Relaxed structures from a DFT study of these cases:
- an O vacancy near the interface of amorphous Al2O3 on amorphous SiO2
- an O vacancy with added 2 H near the interface of amorphous Al2O3 on amorphous SiO2

They can include metastable forms and reference structures, such as a clean host or a free molecule. Learned potentials proposed many of the starting structures, and made any amorphous part.

A periodic cell (Al52H2O147Si35, charge +2), relaxed in r2SCAN:
236
Lattice="11 0 0 0 11 0 0 0 24.3453" pbc="T T T"
Al 2.428 8.354 0.029
Al 5.389 0.99 0.123
Al 2.546 2.904 0.136
O 2.92 6.33 0.194
Si 7.157 7.401 0.239
O 1.099 1.944 0.375
Si 8.946 5.142 0.407
O 4.229 8.681 0.363
O 4.118 2.155 0.518
Al 6.057 4.804 0.58
O 2.399 10.263 0.582
Al 0.908 0.2 0.717
Al 10.568 2.8 0.83
O 9.496 1.526 1.171
O 7.706 4.331 1.157
O 6.111 6.531 1.194
Al 9.884 7.75 1.2
O 8.123 8.295 1.243
Al 3.854 10.01 1.574
O 5.165 0.181 1.742
O 9.582 6.029 1.655
O 1.909 7.966 1.696
O 2.689 3.713 1.775
Al 2.437 6.288 1.93
O 5.493 4.105 2.09
Al 4.222 2.947 2.172
O 10.967 3.533 2.399
Al 8.54 1.246 2.534
O 0.655 10.851 2.479
O 10.55 8.52 2.574
Al 7.45 9.077 2.807
Al 1.294 9.18 2.836
O 7.524 10.822 2.779
Al 5.488 6.752 2.922
Al 7.181 4.091 2.989
Al 10.374 5.139 2.985
O 1.24 5.532 2.98
O 5.856 8.437 3.018
O 7.134 2.254 3.128
Al 5.967 0.849 3.241
Al 1.565 3.68 3.192
O 3.741 6.414 3.198
O 3.102 9.871 3.162
O 4.457 1.993 3.64
O 8.813 4.343 3.71
Al 0.36 0.867 3.872
O 9.635 1.333 3.946
O 1.689 1.993 3.913
O 6.416 5.59 3.971
O 8.431 8.401 4.088
O 10.194 6.264 4.33
Al 10.232 7.993 4.29
O 2.796 4.06 4.465
O 1.001 8.558 4.494
Al 3.898 10.298 4.651
O 5.587 10.861 4.706
Al 3.083 5.744 4.773
Al 3.196 2.338 4.987
Al 9.432 2.41 5.325
Al 9.156 5.193 5.328
O 10.889 3.354 5.389
O 0.285 10.905 5.432
O 3.049 0.537 5.609
O 3.583 8.819 5.605
Al 6.259 5.934 5.787
Al 7.91 8.22 5.779
O 4.45 5.675 5.863
Al 1.894 8.338 5.94
O 8.043 6.394 6.038
O 8.367 3.641 6.051
O 2.038 6.599 6.126
O 7.993 10.046 6.127
Al 6.518 0.033 6.24
O 6.133 7.724 6.191
O 9.874 8.354 6.171
Al 9.727 10.453 6.357
Al 1.632 0.161 6.554
O 9.521 1.269 6.686
O 3.552 2.959 6.723
O 6.569 1.615 6.848
O 10.301 5.47 6.75
Al 4.741 8.526 6.863
Al 0.017 3.93 6.998
Al 7.127 3.167 7.133
O 6.141 4.604 7.169
Al 4.349 4.546 7.305
O 1.709 9.526 7.34
O 5.617 9.994 7.29
Al 9.832 6.956 7.536
O 1.288 1.454 7.698
O 1.559 4.245 7.707
Al 1.843 5.967 7.822
O 10.122 10.486 8.124
Al 10.527 1.316 8.253
Al 2.518 2.81 8.263
O 10.151 3.12 8.375
O 3.533 5.872 8.38
O 0.46 6.986 8.449
O 8.731 8.088 8.466
O 4.005 8.75 8.532
O 8.684 5.697 8.776
O 4.258 3.599 9.019
Al 2.425 9.398 8.995
Al 5.651 9.543 8.994
H 7.352 10.254 8.964
O 7.447 3.253 9.085
Al 8.894 9.696 9.063
Al 9.162 4.162 9.373
Al 7.749 7.01 9.447
H 7.75 2.374 9.525
O 6.259 8.001 9.695
O 5.196 0.036 9.829
Al 5.772 3.748 9.895
O 1.897 2.735 9.964
O 2.479 10.883 9.974
O 10.78 1.014 10.119
Al 3.658 5.405 10.182
O 1.716 5.483 10.223
Al 0.66 6.927 10.235
O 1.885 8.254 10.298
O 5.61 5.373 10.418
O 8.12 1.228 10.46
O 9.233 9.934 10.732
Al 6.441 0.845 10.799
Al 1.558 1.244 10.834
Si 9.504 0.475 11.03
O 9.819 4.155 10.963
O 10.272 7.339 11.137
O 5.886 2.533 11.206
O 7.761 6.767 11.181
O 3.99 6.924 11.163
Al 3.97 10.806 11.182
Al 1.486 3.961 11.305
Al 5.855 7.04 11.293
O 3.31 4.195 11.704
Si 2.872 8 11.653
O 3.619 9.336 11.973
O 3.087 1.025 12.095
O 5.712 10.988 12.116
O 0.843 2.275 12.207
Si 9.043 7.17 12.162
O 7.622 4.034 12.293
Si 9.215 4.374 12.471
O 9.765 0.801 12.567
Si 6.423 3.103 12.739
O 0.868 4.902 12.657
O 1.867 7.361 12.713
O 6.014 7.877 12.822
O 9.285 5.855 13.066
O 8.572 8.363 13.133
Si 10.633 1.981 13.303
Si 3.654 4.113 13.321
O 5.275 3.992 13.412
O 6.846 1.767 13.546
O 9.751 3.295 13.507
Si 1.555 6.001 13.595
Si 6.042 0.332 13.681
Si 3.187 1.178 13.75
Si 7.092 8.491 13.855
O 3.044 2.77 14.002
O 3.023 5.403 14.056
O 6.875 10.095 14.219
O 4.61 0.65 14.325
O 2.083 0.24 14.425
O 10.946 1.506 14.788
O 0.586 6.456 14.765
O 7.087 7.752 15.276
Si 0.989 0.569 15.592
Si 10.927 6.519 16.234
O 0.305 10.26 16.175
O 9.762 5.412 16.445
O 10.258 7.971 16.492
O 1.716 1.379 16.746
Si 6.87 7.849 16.882
O 5.379 7.318 17.204
O 1.132 6.284 17.262
Si 10.668 9.299 17.317
O 7.101 9.42 17.33
O 8.125 1.192 17.617
O 1.718 3.762 17.642
O 7.77 6.712 17.589
Si 8.817 5.503 17.777
O 3.185 8.33 17.921
O 8.162 4.008 17.97
Si 1.836 2.233 18.098
O 9.454 10.017 18.072
Si 7.959 10.599 18.111
Si 1.867 5.248 18.244
O 3.422 5.7 18.252
Si 4.214 7.125 18.278
O 0.681 8.913 18.494
Si 7.984 2.519 18.616
O 3.282 1.959 18.775
O 9.754 6.046 18.987
Si 2.188 8.972 19.013
O 0.723 1.744 19.19
O 2.576 10.501 19.249
O 6.502 2.286 19.26
O 7.282 10.771 19.584
O 1.127 5.226 19.693
O 4.741 7.27 19.822
Si 3.312 0.775 19.887
O 9.039 2.425 19.867
O 4.812 0.392 20.216
Si 6.314 0.947 20.176
Si 10.686 5.724 20.275
O 2.357 8.093 20.362
Si 0.792 1.393 20.793
Si 3.7 7.505 21.049
O 9.746 4.696 21.086
O 2.383 1.247 21.154
Si 9.576 3.128 21.24
O 10.991 0.076 21.256
O 0.016 6.831 21.367
O 0.059 2.577 21.608
O 6.602 1.33 21.694
O 3.423 6.176 21.913
O 4.327 8.611 22.05
O 9.924 8.955 22.134
O 8.548 2.853 22.457
Si 10.121 10.501 22.513
Si 0.03 7.856 22.595
O 8.697 0.234 22.701
Si 7.727 1.509 22.825
O 1.536 8.341 22.926
O 2.526 4.06 23.247
Si 3.473 5.349 23.292
Si 5.081 9.132 23.342
O 5.134 10.704 23.384
O 6.499 8.354 23.505
O 4.999 4.891 23.616
O 8.02 6.201 23.883
O 10.846 10.513 23.944
O 10.507 7.313 24.034
O 6.927 1.707 24.219
O 10.061 4.17 24.218

A periodic cell (Al52H2O147Si35, charge +4), relaxed in r2SCAN:
236
Lattice="11 0 0 0 11 0 0 0 24.3453" pbc="T T T"
Al 2.43 8.357 0.043
Al 5.349 1.003 0.122
Al 2.502 2.914 0.14
O 2.884 6.351 0.188
Si 7.125 7.415 0.241
O 1.057 1.942 0.379
Si 8.89 5.144 0.402
O 4.226 8.699 0.358
O 4.074 2.164 0.511
Al 5.998 4.821 0.578
O 2.393 10.265 0.584
Al 0.909 0.195 0.746
Al 10.53 2.798 0.827
O 7.652 4.343 1.146
O 9.444 1.537 1.196
O 6.068 6.547 1.184
Al 9.844 7.769 1.225
O 8.088 8.305 1.254
O 9.561 6.037 1.623
Al 3.845 10.001 1.597
O 5.139 0.195 1.735
O 1.89 7.973 1.701
O 2.641 3.718 1.784
Al 2.403 6.288 1.931
O 5.444 4.111 2.082
Al 4.178 2.951 2.169
O 10.909 3.534 2.399
O 0.63 10.835 2.494
Al 8.507 1.249 2.584
O 10.538 8.502 2.603
Al 7.412 9.076 2.833
O 7.489 10.826 2.804
O 1.167 5.519 2.929
Al 5.434 6.77 2.92
Al 1.28 9.166 2.869
Al 7.124 4.106 2.987
Al 10.328 5.157 2.963
O 5.8 8.459 3.004
O 7.101 2.269 3.136
Al 5.928 0.863 3.236
Al 1.518 3.672 3.207
O 3.688 6.402 3.208
O 3.082 9.863 3.176
O 4.425 2.005 3.636
O 8.77 4.409 3.678
Al 0.339 0.845 3.901
O 1.661 1.981 3.884
O 6.379 5.605 3.943
O 9.616 1.331 3.972
O 8.401 8.366 4.089
O 10.183 6.249 4.338
Al 10.215 7.995 4.327
O 2.715 4.063 4.504
O 0.996 8.552 4.531
Al 3.87 10.273 4.673
O 5.553 10.883 4.712
Al 3.053 5.745 4.817
Al 3.154 2.326 4.973
Al 9.45 2.32 5.423
O 10.889 3.277 5.439
Al 9.148 5.146 5.351
O 0.248 10.918 5.474
O 3.009 0.526 5.6
O 3.593 8.804 5.636
Al 6.245 5.94 5.768
Al 7.922 8.187 5.803
O 4.436 5.687 5.852
O 8.336 3.563 6.008
O 8.032 6.355 6.018
Al 1.897 8.321 5.985
O 7.989 10.049 6.089
O 2.026 6.585 6.164
O 6.144 7.731 6.2
O 9.846 8.348 6.177
Al 6.521 10.984 6.205
Al 9.722 10.397 6.421
Al 1.613 0.147 6.591
O 3.682 2.87 6.705
O 10.308 5.418 6.734
O 9.396 1.206 6.779
O 6.309 1.71 6.764
H 5.336 1.929 6.775
Al 4.758 8.528 6.905
Al 0.059 3.892 7.045
O 6.139 4.611 7.069
Al 7.181 3.24 7.241
Al 4.374 4.566 7.316
O 5.642 10.018 7.307
O 1.731 9.518 7.367
Al 9.834 6.856 7.622
O 1.284 1.462 7.7
O 1.653 4.213 7.652
Al 1.881 5.941 7.896
O 10.173 10.45 8.161
Al 10.529 1.292 8.345
Al 2.577 2.781 8.282
O 10.164 3.094 8.391
O 3.594 5.886 8.381
O 0.47 6.946 8.463
O 8.765 8.059 8.489
O 4.055 8.77 8.561
O 8.739 5.658 8.782
O 7.39 3.296 9.018
O 4.312 3.591 8.991
Al 2.473 9.414 9.026
Al 5.723 9.555 9.028
H 7.454 10.235 8.989
Al 8.989 9.642 9.156
Al 9.042 4.031 9.402
Al 7.78 6.965 9.464
O 6.303 7.99 9.696
O 5.312 0.088 9.809
Al 5.861 3.73 9.883
O 2.568 10.921 9.947
O 1.946 2.732 9.957
O 10.863 0.967 10.175
Al 3.727 5.393 10.194
O 1.772 5.474 10.159
Al 0.692 6.911 10.252
O 1.915 8.25 10.3
O 5.644 5.365 10.409
O 8.26 1.162 10.672
Al 6.566 0.912 10.8
O 9.395 9.853 10.802
Al 1.619 1.246 10.851
O 9.8 4.146 10.954
Si 9.616 0.399 11.145
O 5.915 2.554 11.233
O 7.794 6.753 11.199
O 4.025 6.915 11.171
O 10.312 7.306 11.16
Al 4.072 10.853 11.161
Al 1.522 3.963 11.287
Al 5.888 7.028 11.294
Si 2.931 8.022 11.642
O 3.333 4.201 11.71
O 3.71 9.351 11.894
O 5.767 0.035 12.099
O 3.119 1.013 12.098
O 0.916 2.347 12.204
Si 9.081 7.143 12.181
O 7.618 4.078 12.333
Si 9.217 4.36 12.46
O 0.894 4.99 12.582
O 10.016 0.692 12.669
O 1.945 7.417 12.745
Si 6.437 3.12 12.759
O 6.046 7.888 12.815
O 9.323 5.833 13.088
O 8.61 8.339 13.157
Si 10.735 2.008 13.32
Si 3.674 4.106 13.329
O 5.288 4.008 13.439
O 9.763 3.261 13.474
O 6.867 1.795 13.587
Si 1.595 6.038 13.571
Si 6.084 0.351 13.667
Si 3.232 1.165 13.748
Si 7.123 8.509 13.838
O 3.079 2.755 14.012
O 3.021 5.386 14.068
O 6.923 10.109 14.205
O 4.645 0.624 14.325
O 2.122 0.23 14.432
O 0.608 6.467 14.747
O 0.089 1.666 14.842
O 7.079 7.775 15.275
Si 1.047 0.611 15.589
O 0.272 10.331 16.145
Si 10.94 6.541 16.199
O 9.763 5.448 16.439
O 10.281 8 16.469
O 1.81 1.315 16.801
Si 6.865 7.877 16.864
O 5.381 7.341 17.227
O 1.12 6.295 17.262
Si 10.674 9.345 17.27
O 7.087 9.442 17.338
O 8.118 1.212 17.61
O 1.699 3.753 17.643
O 7.77 6.747 17.59
Si 8.812 5.527 17.756
O 3.162 8.302 17.917
O 8.152 4.036 17.955
O 9.442 10.023 18.049
Si 1.865 2.23 18.106
Si 7.955 10.618 18.099
Si 1.861 5.246 18.22
O 3.421 5.686 18.238
Si 4.208 7.109 18.284
O 0.685 8.98 18.465
Si 7.983 2.547 18.588
O 3.292 2.006 18.844
O 9.726 6.049 18.999
Si 2.184 8.996 18.999
O 0.735 1.744 19.196
O 2.623 10.511 19.23
O 6.507 2.305 19.254
O 7.298 10.794 19.585
O 1.127 5.251 19.68
O 9.039 2.463 19.846
O 4.708 7.267 19.832
Si 3.325 0.786 19.908
O 4.825 0.396 20.237
Si 6.318 0.958 20.163
Si 10.693 5.747 20.262
O 2.33 8.125 20.36
Si 0.798 1.402 20.79
O 9.77 4.71 21.09
Si 3.67 7.518 21.058
O 2.372 1.205 21.179
Si 9.576 3.143 21.222
O 10.931 0.127 21.273
O 0.002 6.85 21.369
O 0.059 2.59 21.606
O 6.604 1.389 21.674
O 3.36 6.193 21.912
O 4.298 8.623 22.054
O 9.927 8.99 22.108
O 8.548 2.855 22.437
Si 10.088 10.535 22.535
Si 0.02 7.88 22.59
O 8.654 0.239 22.729
Si 7.7 1.53 22.838
O 1.52 8.368 22.932
O 2.467 4.076 23.255
Si 3.426 5.359 23.288
Si 5.073 9.15 23.335
O 5.147 10.725 23.357
O 6.489 8.37 23.493
O 4.951 4.897 23.603
O 7.999 6.223 23.876
O 10.469 7.393 24.029
O 10.816 10.536 23.961
O 6.887 1.743 24.211
O 10 4.157 24.208

A periodic cell (Al52H2O147Si35, charge +4), relaxed in r2SCAN:
236
Lattice="11 0 0 0 11 0 0 0 24.3453" pbc="T T T"
Al 2.43 8.332 0.05
Al 5.385 0.957 0.141
Al 2.508 2.849 0.139
O 2.876 6.312 0.179
Si 7.123 7.345 0.259
O 1.054 1.887 0.398
Si 8.884 5.074 0.411
O 4.227 8.668 0.38
O 4.075 2.088 0.511
Al 5.984 4.745 0.578
O 2.393 10.229 0.626
Al 0.904 0.148 0.807
Al 10.527 2.727 0.857
O 7.644 4.286 1.16
O 6.055 6.475 1.187
Al 9.847 7.716 1.231
O 9.463 1.465 1.286
O 8.085 8.228 1.282
O 9.587 5.973 1.61
Al 3.856 9.964 1.63
O 1.879 7.923 1.699
O 5.163 0.15 1.762
O 2.638 3.62 1.795
Al 2.395 6.241 1.92
O 5.434 4.022 2.079
Al 4.177 2.85 2.184
O 10.9 3.468 2.429
O 10.545 8.424 2.625
O 0.63 10.766 2.551
Al 8.515 1.173 2.67
O 7.495 10.749 2.846
O 1.173 5.449 2.927
Al 5.423 6.7 2.919
Al 7.425 9.002 2.871
Al 1.292 9.099 2.895
Al 7.112 4.028 2.986
Al 10.332 5.099 2.964
O 5.817 8.377 3.034
O 7.1 2.2 3.161
Al 1.52 3.577 3.212
O 3.675 6.341 3.191
O 3.108 9.78 3.214
Al 5.937 0.783 3.307
O 4.421 1.916 3.663
O 8.756 4.369 3.675
O 1.651 1.889 3.916
O 6.383 5.534 3.927
Al 0.322 0.747 3.985
O 9.595 1.222 4.075
O 8.426 8.299 4.128
O 10.184 6.169 4.353
Al 10.233 7.92 4.355
O 2.701 3.981 4.499
O 1.02 8.462 4.547
Al 3.904 10.188 4.72
Al 3.011 5.673 4.792
O 5.585 10.767 4.772
Al 3.164 2.244 5.007
Al 9.124 5.056 5.359
O 10.907 3.076 5.507
O 0.241 10.783 5.539
O 3.014 0.44 5.631
Al 9.456 2.122 5.589
O 3.639 8.739 5.717
O 4.433 5.594 5.761
Al 6.23 5.871 5.753
Al 7.906 8.113 5.827
O 8.016 6.28 6.003
Al 1.938 8.241 5.998
O 8.402 3.465 6.05
O 2.01 6.509 6.174
O 9.883 8.216 6.243
O 8.032 9.913 6.184
O 6.137 7.647 6.26
Al 6.574 10.914 6.294
Al 1.618 0.054 6.614
Al 9.758 10.178 6.636
O 3.6 2.84 6.718
O 10.305 5.346 6.723
O 6.553 1.522 6.82
O 9.499 0.997 6.952
Al 0.053 3.829 7.043
O 6.126 4.514 7.01
Al 4.793 8.475 7.017
Al 7.114 3.081 7.155
Al 4.359 4.493 7.224
O 1.741 9.418 7.386
O 5.747 9.927 7.466
O 1.638 4.181 7.609
Al 9.843 6.793 7.62
O 1.31 1.37 7.734
Al 1.895 5.891 7.948
Al 2.518 2.748 8.215
O 3.681 5.926 8.246
Al 10.576 1.196 8.405
O 10.2 3.029 8.406
O 10.386 10.232 8.372
O 0.431 6.884 8.555
O 8.815 8.072 8.568
O 4.011 8.831 8.641
H 4.74 0.8 8.723
O 8.697 5.63 8.71
O 7.392 3.256 8.946
O 4.291 3.646 8.988
Al 2.398 9.366 9.069
Al 5.666 9.51 9.187
Al 9.015 3.988 9.306
Al 7.709 6.939 9.334
O 4.99 0.471 9.599
O 6.207 7.865 9.585
Al 9.796 9.091 9.606
Al 5.899 3.73 9.774
O 1.946 2.708 9.916
O 1.897 5.383 9.867
H 6.983 10.322 9.868
Al 3.813 5.338 10.019
O 2.398 10.907 9.967
O 10.823 1.023 10.237
O 5.709 5.347 10.338
Al 0.737 6.711 10.395
O 1.888 8.161 10.369
Al 6.593 0.906 10.591
O 8.247 1.37 10.744
Al 1.515 1.308 10.873
O 9.758 4.213 10.875
O 10.244 7.647 10.889
O 9.298 10.009 10.948
O 5.936 2.601 11.139
Al 1.567 4.045 11.135
O 4.016 6.797 11.134
O 7.802 6.811 11.086
Al 3.906 10.982 11.077
Si 9.546 0.555 11.204
Al 5.886 6.969 11.222
O 3.985 9.31 11.419
Si 3.069 8.034 11.57
O 3.295 4.175 11.651
O 5.608 0.176 11.878
O 0.993 5.675 12.038
Si 9.051 7.29 12.029
O 2.891 0.937 12.141
O 0.898 2.612 12.181
O 7.592 4.171 12.376
Si 9.177 4.472 12.37
O 10.03 0.908 12.699
Si 6.4 3.16 12.661
O 6.017 7.823 12.741
O 9.45 5.979 12.852
O 2.282 7.742 12.942
O 8.571 8.398 13.073
Si 10.749 2.225 13.334
O 5.241 4.044 13.35
Si 3.627 4.088 13.257
Si 1.647 6.309 13.436
Si 5.995 0.38 13.47
O 6.776 1.817 13.489
O 9.828 3.517 13.469
Si 7.069 8.522 13.738
Si 3.146 1.145 13.778
O 2.85 5.332 13.937
O 3.085 2.741 13.991
O 6.848 10.136 13.951
O 4.576 0.54 14.198
O 2.055 0.256 14.526
O 0.554 6.549 14.566
O 0.14 1.866 14.84
O 7.039 7.86 15.199
Si 0.96 0.72 15.637
Si 10.962 6.6 16.077
O 0.095 10.481 16.14
O 9.799 5.495 16.34
O 10.328 8.058 16.389
Si 6.881 7.926 16.803
O 1.734 1.359 16.869
O 1.189 6.322 17.073
O 5.414 7.398 17.221
Si 10.664 9.384 17.251
O 7.121 9.491 17.261
O 7.797 6.767 17.463
O 8.194 1.219 17.595
O 1.717 3.811 17.638
Si 8.844 5.557 17.663
O 8.214 4.05 17.886
O 3.244 8.422 17.955
Si 1.881 5.333 18.133
O 9.444 9.968 18.12
Si 7.984 10.63 18.083
Si 1.852 2.303 18.151
O 3.438 5.775 18.165
Si 4.243 7.18 18.284
O 0.748 9.013 18.376
Si 8.025 2.568 18.55
O 3.292 2.053 18.848
O 9.732 6.103 18.915
Si 2.207 9.056 19.017
O 6.54 2.328 19.2
O 0.741 1.855 19.272
O 2.561 10.579 19.329
O 7.282 10.805 19.543
O 1.145 5.41 19.587
O 9.055 2.499 19.828
O 4.716 7.265 19.847
Si 3.323 0.855 19.938
Si 6.326 0.988 20.117
O 4.827 0.439 20.206
Si 10.697 5.829 20.187
O 2.337 8.143 20.356
Si 0.824 1.477 20.858
O 9.816 4.753 21.011
Si 3.66 7.501 21.063
O 2.412 1.33 21.223
Si 9.567 3.201 21.204
O 0.035 0.153 21.344
O 10.957 6.928 21.314
O 6.615 1.392 21.634
O 0.014 2.619 21.672
O 3.34 6.163 21.904
O 4.283 8.586 22.089
O 9.915 9.047 22.122
O 8.474 2.97 22.38
Si 10.989 7.906 22.58
Si 10.121 10.583 22.567
O 8.728 0.371 22.715
Si 7.694 1.601 22.798
O 1.498 8.358 22.949
O 2.466 4.03 23.266
Si 3.419 5.32 23.28
Si 5.087 9.103 23.358
O 5.206 10.674 23.376
O 6.489 8.299 23.51
O 4.943 4.857 23.596
O 7.997 6.157 23.888
O 10.428 7.386 24.005
O 10.795 10.512 24.02
O 6.878 1.775 24.175
O 9.985 4.07 24.226

A periodic cell (Al52H2O147Si35), relaxed in r2SCAN:
236
Lattice="11 0 0 0 11 0 0 0 24.3453" pbc="T T T"
Al 5.376 1.007 0.104
Al 2.524 2.918 0.094
O 2.891 6.357 0.127
Si 7.157 7.422 0.209
O 1.065 1.972 0.344
O 4.197 8.722 0.302
Si 8.932 5.164 0.38
O 4.083 2.15 0.477
Al 6.032 4.806 0.551
O 2.39 10.323 0.564
Al 0.883 0.242 0.752
Al 10.542 2.823 0.836
O 7.689 4.361 1.118
O 6.094 6.544 1.126
O 9.477 1.551 1.197
Al 9.884 7.772 1.177
O 8.124 8.315 1.209
O 9.578 6.051 1.616
O 1.882 8.022 1.635
Al 3.859 10.029 1.563
O 5.174 0.198 1.711
O 2.673 3.726 1.714
Al 2.409 6.34 1.857
O 5.471 4.096 2.042
Al 4.195 2.947 2.145
O 10.949 3.564 2.389
O 0.632 10.894 2.503
Al 8.546 1.276 2.588
O 10.545 8.537 2.551
Al 7.453 9.099 2.8
Al 1.279 9.218 2.823
O 7.531 10.843 2.776
O 1.233 5.565 2.909
Al 5.47 6.793 2.854
O 5.84 8.477 2.896
Al 7.172 4.114 2.97
Al 10.346 5.167 2.966
O 7.118 2.281 3.084
Al 1.565 3.706 3.14
O 3.724 6.458 3.088
O 3.088 9.899 3.13
Al 5.961 0.871 3.243
O 4.44 1.99 3.604
O 8.796 4.391 3.687
O 1.697 2.022 3.847
Al 0.354 0.91 3.931
O 6.414 5.633 3.861
O 9.619 1.355 4.004
O 8.429 8.389 4.062
O 10.207 6.274 4.309
Al 10.238 8.005 4.289
O 2.805 4.092 4.383
O 0.997 8.604 4.465
Al 3.876 10.33 4.633
Al 3.05 5.793 4.67
O 5.575 10.825 4.66
Al 3.179 2.368 4.967
Al 9.171 5.189 5.34
Al 9.433 2.336 5.478
O 10.948 3.192 5.512
O 3.577 8.836 5.546
O 0.297 10.928 5.47
O 3.022 0.565 5.581
O 4.423 5.772 5.721
Al 6.248 5.949 5.681
Al 7.948 8.204 5.778
Al 1.893 8.372 5.916
O 8.039 6.38 6.005
O 1.984 6.618 5.983
O 8.458 3.661 6.109
O 6.15 7.749 6.064
O 8.032 10.025 6.106
Al 6.55 0.017 6.197
O 9.913 8.345 6.153
Al 9.76 10.411 6.433
O 6.675 1.673 6.475
Al 1.647 0.184 6.603
O 3.54 2.992 6.665
O 10.39 5.468 6.689
O 9.524 1.206 6.817
Al 4.758 8.514 6.782
O 6.092 4.581 6.887
Al 7.118 3.177 7.144
Al 10.99 3.891 7.092
Al 4.344 4.593 7.179
O 1.754 9.528 7.338
O 5.653 9.976 7.262
Al 9.927 6.89 7.603
O 1.565 4.253 7.718
Al 1.858 5.97 7.664
O 1.316 1.452 7.758
O 3.554 6.014 8.153
O 10.199 10.421 8.188
Al 2.576 2.859 8.303
Al 10.561 1.29 8.361
O 0.574 6.967 8.437
O 8.802 8.059 8.446
O 4.036 8.654 8.431
O 10.188 3.097 8.511
O 8.957 5.687 8.803
O 7.374 3.438 8.891
H 7.424 10.238 8.909
O 4.134 3.805 8.958
Al 2.511 9.357 9.001
Al 5.702 9.379 8.95
Al 8.93 9.655 9.104
Al 8.947 4.035 9.391
Al 7.854 6.907 9.388
O 6.343 7.834 9.564
Al 5.784 3.487 9.911
Al 3.817 5.461 9.893
O 1.978 2.666 9.999
O 5.185 10.622 9.96
O 2.506 10.816 10.008
O 10.81 0.939 10.212
O 1.932 5.423 10.216
Al 0.815 6.836 10.227
O 5.653 5.287 10.278
O 1.993 8.202 10.321
Al 6.128 1.134 10.495
O 8.181 1.249 10.815
O 9.211 9.901 10.784
Al 1.605 1.184 10.884
H 8.276 2.207 11.038
O 9.081 3.885 11.122
O 7.861 6.682 11.123
O 4.088 6.886 11.054
O 10.387 7.315 11.062
Si 9.581 0.386 11.186
Al 5.937 6.884 11.188
Al 1.712 3.911 11.337
Al 3.991 10.714 11.274
O 6.229 2.951 11.609
Si 2.993 7.919 11.666
O 3.363 3.966 11.979
O 5.57 0.409 12.068
Si 9.149 7.121 12.078
O 3.688 9.246 12.105
O 2.931 0.812 12.221
O 0.887 2.309 12.2
O 0.842 4.918 12.501
O 9.982 0.678 12.704
Si 9.013 4.348 12.69
O 2.032 7.233 12.738
O 6.082 7.765 12.7
O 9.461 5.85 12.997
O 8.636 8.305 13.052
Si 6.395 3.228 13.195
Si 10.745 1.997 13.332
O 7.537 4.33 13.338
O 9.806 3.255 13.541
Si 6.016 0.393 13.626
Si 3.549 3.901 13.588
Si 1.509 5.91 13.559
Si 7.126 8.473 13.693
Si 3.143 0.949 13.86
O 6.794 1.793 13.893
O 5.12 3.89 13.928
O 6.886 10.083 13.919
O 2.945 2.514 14.214
O 2.78 5.162 14.271
O 4.58 0.412 14.376
O 2.067 0.007 14.602
O 0.497 6.486 14.664
O 0.108 1.614 14.842
O 7.08 7.826 15.179
Si 0.978 0.549 15.668
Si 10.894 6.53 16.145
O 0.102 10.356 16.255
O 9.739 5.417 16.398
O 10.236 7.975 16.486
Si 6.847 7.877 16.77
O 1.727 1.291 16.866
O 5.352 7.362 17.124
O 1.115 6.28 17.159
Si 10.602 9.289 17.349
O 7.077 9.442 17.266
O 7.725 6.718 17.493
O 8.166 1.167 17.637
O 1.713 3.764 17.641
Si 8.781 5.521 17.712
O 8.153 4.012 17.942
O 3.191 8.405 17.903
Si 1.829 2.246 18.136
Si 7.929 10.575 18.107
Si 1.844 5.28 18.172
O 3.394 5.756 18.194
Si 4.204 7.172 18.214
O 9.386 9.908 18.195
O 0.68 8.918 18.479
Si 7.986 2.521 18.59
O 3.266 2.005 18.848
O 9.694 6.086 18.939
Si 2.179 9.006 19.005
O 0.711 1.802 19.249
O 6.492 2.281 19.212
O 2.535 10.533 19.31
O 1.094 5.307 19.621
O 7.206 10.752 19.558
O 4.748 7.287 19.761
Si 3.282 0.807 19.938
O 9.022 2.459 19.862
Si 6.288 0.959 20.149
O 4.783 0.419 20.249
Si 10.653 5.79 20.212
O 2.366 8.095 20.33
Si 0.774 1.437 20.843
O 9.755 4.742 21.044
Si 3.719 7.515 21.001
O 2.365 1.285 21.213
Si 9.553 3.182 21.226
O 10.993 0.109 21.303
O 10.964 6.912 21.302
O 0.015 2.611 21.646
O 6.616 1.36 21.651
O 3.437 6.185 21.861
O 4.347 8.627 21.996
O 9.875 9.008 22.152
O 8.495 2.942 22.424
Si 0.001 7.904 22.563
Si 10.105 10.546 22.553
O 8.707 0.327 22.722
Si 7.704 1.581 22.805
O 1.509 8.408 22.867
O 2.517 4.071 23.195
Si 3.461 5.366 23.252
Si 5.081 9.156 23.302
O 5.155 10.729 23.338
O 6.495 8.376 23.475
O 4.984 4.9 23.574
O 8.035 6.236 23.842
O 10.52 7.34 24.005
O 10.824 10.52 23.986
O 6.882 1.782 24.177
O 10.043 4.18 24.197
Al 2.388 8.454 24.328
